Relaxed crystal structures

HfSnSeS2 (Pnma), relaxed in r2SCAN+rVV10:
{"group": "Pnma", "cell": {"a": 9.325, "b": 3.733, "c": 14.108}, "sites": [["Hf", "4c", 0.1576, 0.25, 0.0474], ["Sn", "4c", 0.4562, 0.75, 0.1677], ["S", "4c", 0.987, 0.75, 0.1042], ["S", "4c", 0.3247, 0.75, 0.9956], ["Se", "4c", 0.2628, 0.25, 0.2227]]}

BaHf2SnSe2S4 (Pmn21), relaxed in r2SCAN+rVV10:
{"group": "Pmn2_1", "cell": {"a": 3.811, "b": 9.008, "c": 14.167}, "sites": [["Hf", "2a", 0, 0.9152, 0.047], ["Hf", "2a", 0, 0.4214, 0.4506], ["Ba", "2a", 0, 0.707, 0.6729], ["Sn", "2a", 0, 0.2189, 0.7971], ["S", "2a", 0, 0.2694, 0.6029], ["S", "2a", 0, 0.7539, 0.8974], ["S", "2a", 0, 0.9289, 0.4915], ["S", "2a", 0, 0.4147, 0.0078], ["Se", "2a", 0, 0.008, 0.2211], ["Se", "2a", 0, 0.5384, 0.2817]]}

PbHf2SnSe2S4 (Pmn21), relaxed in r2SCAN+rVV10:
{"group": "Pmn2_1", "cell": {"a": 3.757, "b": 9.237, "c": 14.093}, "sites": [["Hf", "2a", 0, 0.9133, 0.047], ["Hf", "2a", 0, 0.4075, 0.4533], ["Pb", "2a", 0, 0.7749, 0.6671], ["Sn", "2a", 0, 0.2859, 0.8293], ["S", "2a", 0, 0.2614, 0.6035], ["S", "2a", 0, 0.7608, 0.8958], ["S", "2a", 0, 0.9254, 0.49], ["S", "2a", 0, 0.4218, 0.0034], ["Se", "2a", 0, 0.0147, 0.2212], ["Se", "2a", 0, 0.516, 0.2774]]}

PbHf2SnSe2S4 (P21/c), relaxed in r2SCAN+rVV10:
{"group": "P2_1/c", "cell": {"a": 7.509, "b": 14.096, "c": 9.235, "beta": 90}, "sites": [["Hf", "4e", 0.1257, 0.0462, 0.1612], ["Hf", "4e", 0.6243, 0.0476, 0.1598], ["Pb", "4e", 0.3751, 0.166, 0.4821], ["Sn", "4e", 0.875, 0.1736, 0.4572], ["S", "4e", 0.374, 0.1036, 0.9885], ["S", "4e", 0.876, 0.1039, 0.9887], ["S", "4e", 0.3762, 0.9909, 0.3248], ["S", "4e", 0.8739, 0.9968, 0.3286], ["Se", "4e", 0.128, 0.2218, 0.2644], ["Se", "4e", 0.6219, 0.2226, 0.2649]]}

ZrSnSeS2 (Pnma), relaxed in r2SCAN+rVV10:
{"group": "Pnma", "cell": {"a": 9.385, "b": 3.771, "c": 14.042}, "sites": [["Zr", "4c", 0.1598, 0.25, 0.046], ["Sn", "4c", 0.4557, 0.75, 0.1684], ["S", "4c", 0.99, 0.75, 0.1054], ["S", "4c", 0.3278, 0.75, 0.9944], ["Se", "4c", 0.2653, 0.25, 0.2239]]}

ZrSnSeS2 (Pnma), relaxed in r2SCAN+rVV10:
{"group": "Pnma", "cell": {"a": 9.558, "b": 3.778, "c": 13.878}, "sites": [["Zr", "4c", 0.1552, 0.25, 0.0512], ["Sn", "4c", 0.4456, 0.75, 0.1712], ["S", "4c", 0.9904, 0.75, 0.107], ["Se", "4c", 0.3296, 0.75, 0.9842], ["S", "4c", 0.2673, 0.25, 0.2166]]}

TiSnSeS2 (Pnma), relaxed in r2SCAN+rVV10:
{"group": "Pnma", "cell": {"a": 9.027, "b": 3.614, "c": 13.723}, "sites": [["Ti", "4c", 0.1526, 0.25, 0.0448], ["Sn", "4c", 0.4588, 0.75, 0.1641], ["S", "4c", 0.9871, 0.75, 0.1029], ["S", "4c", 0.318, 0.75, 0.9924], ["Se", "4c", 0.2553, 0.25, 0.2197]]}

PbZr2SnSe2S4 (Pmn21), relaxed in r2SCAN+rVV10:
{"group": "Pmn2_1", "cell": {"a": 3.796, "b": 9.3, "c": 14.041}, "sites": [["Zr", "2a", 0, 0.916, 0.0456], ["Zr", "2a", 0, 0.4091, 0.4546], ["Pb", "2a", 0, 0.7755, 0.6671], ["Sn", "2a", 0, 0.2877, 0.8275], ["S", "2a", 0, 0.2583, 0.6045], ["S", "2a", 0, 0.7582, 0.8948], ["S", "2a", 0, 0.9227, 0.4881], ["S", "2a", 0, 0.419, 0.0039], ["Se", "2a", 0, 0.0171, 0.2221], ["Se", "2a", 0, 0.5172, 0.2757]]}

K2MgSnSe2S2 (P-421m), relaxed in PBEsol:
{"group": "P-42_1m", "cell": {"a": 7.857, "c": 6.685}, "sites": [["K", "4d", 0, 0, 0.2428], ["Sn", "2c", 0, 0.5, 0.2471], ["Mg", "2c", 0, 0.5, 0.757], ["S", "4e", 0.1652, 0.6652, 0.0102], ["Se", "4e", 0.3248, 0.8248, 0.5078]]}

K2BeSnSe4 (I-42m), relaxed in PBEsol:
{"group": "I-42m", "cell": {"a": 7.954, "c": 6.427}, "sites": [["K", "4c", 0, 0.5, 0], ["Be", "2a", 0, 0, 0], ["Sn", "2b", 0, 0, 0.5], ["Se", "8i", 0.161, 0.161, 0.222]]}

Rb2MgSnSe2S2 (P-421m), relaxed in r2SCAN+rVV10:
{"group": "P-42_1m", "cell": {"a": 8.143, "c": 6.754}, "sites": [["Rb", "4d", 0, 0, 0.2442], ["Sn", "2c", 0, 0.5, 0.2473], ["Mg", "2c", 0, 0.5, 0.7585], ["S", "4e", 0.158, 0.658, 0.0104], ["Se", "4e", 0.3329, 0.8329, 0.5063]]}

Cs2MgSnSe2S2 (P21212), relaxed in PBEsol:
{"group": "P2_12_12", "cell": {"a": 8.356, "b": 6.895, "c": 8.415}, "sites": [["Mg", "2a", 0, 0, 0.7686], ["Sn", "2b", 0, 0.5, 0.7681], ["Cs", "2a", 0, 0, 0.2753], ["Cs", "2b", 0, 0.5, 0.2734], ["Se", "4c", 0.1705, 0.2604, 0.9248], ["S", "4c", 0.8567, 0.2587, 0.6121]]}

Cs2MgSnSe2S2 (P-421m), relaxed in r2SCAN+rVV10:
{"group": "P-42_1m", "cell": {"a": 8.453, "c": 6.917}, "sites": [["Cs", "4d", 0, 0, 0.2472], ["Sn", "2c", 0, 0.5, 0.2473], ["Mg", "2c", 0, 0.5, 0.7606], ["S", "4e", 0.1507, 0.6507, 0.0121], ["Se", "4e", 0.3412, 0.8412, 0.5061]]}

Al2SnSe4 (Cccm), relaxed in PBEsol:
{"group": "Cccm", "cell": {"a": 6.197, "b": 10.562, "c": 10.609}, "sites": [["Sn", "4a", 0, 0, 0.25], ["Al", "8l", -0.0017, 0.2613, 0], ["Se", "8l", 0.2326, 0.0765, 0], ["Se", "8k", 0.25, 0.25, 0.3254]]}

Al2SnSe2S2 (C2/c), relaxed in PBEsol:
{"group": "C2/c", "cell": {"a": 6.072, "b": 10.336, "c": 10.503, "beta": 89.76}, "sites": [["Sn", "4e", 0, 0.0223, 0.25], ["Al", "8f", 0.0079, 0.2641, -0.0037], ["S", "8f", 0.2267, 0.0837, 0.0037], ["Se", "8f", 0.2457, 0.2555, 0.326]]}

Al2SnSe4 (C2/c), relaxed in r2SCAN+rVV10:
{"group": "C2/c", "cell": {"a": 6.183, "b": 10.996, "c": 10.909, "beta": 90.36}, "sites": [["Sn", "4e", 0, 0.0493, 0.25], ["Al", "8f", 1.0016, 0.2603, 0.9941], ["Se", "8f", 0.2337, 0.0837, 0.0058], ["Se", "8f", 0.2392, 0.2583, 0.3321]]}

Rb2MnSnSe2S2 (P-421m), relaxed in r2SCAN+rVV10:
{"group": "P-42_1m", "cell": {"a": 8.123, "c": 6.74}, "sites": [["Rb", "4d", 0, 0, 0.2443], ["Sn", "2c", 0, 0.5, 0.2483], ["Mn", "2c", 0, 0.5, 0.7595], ["S", "4e", 0.1574, 0.6574, 0.0085], ["Se", "4e", 0.3335, 0.8335, 0.5027]]}
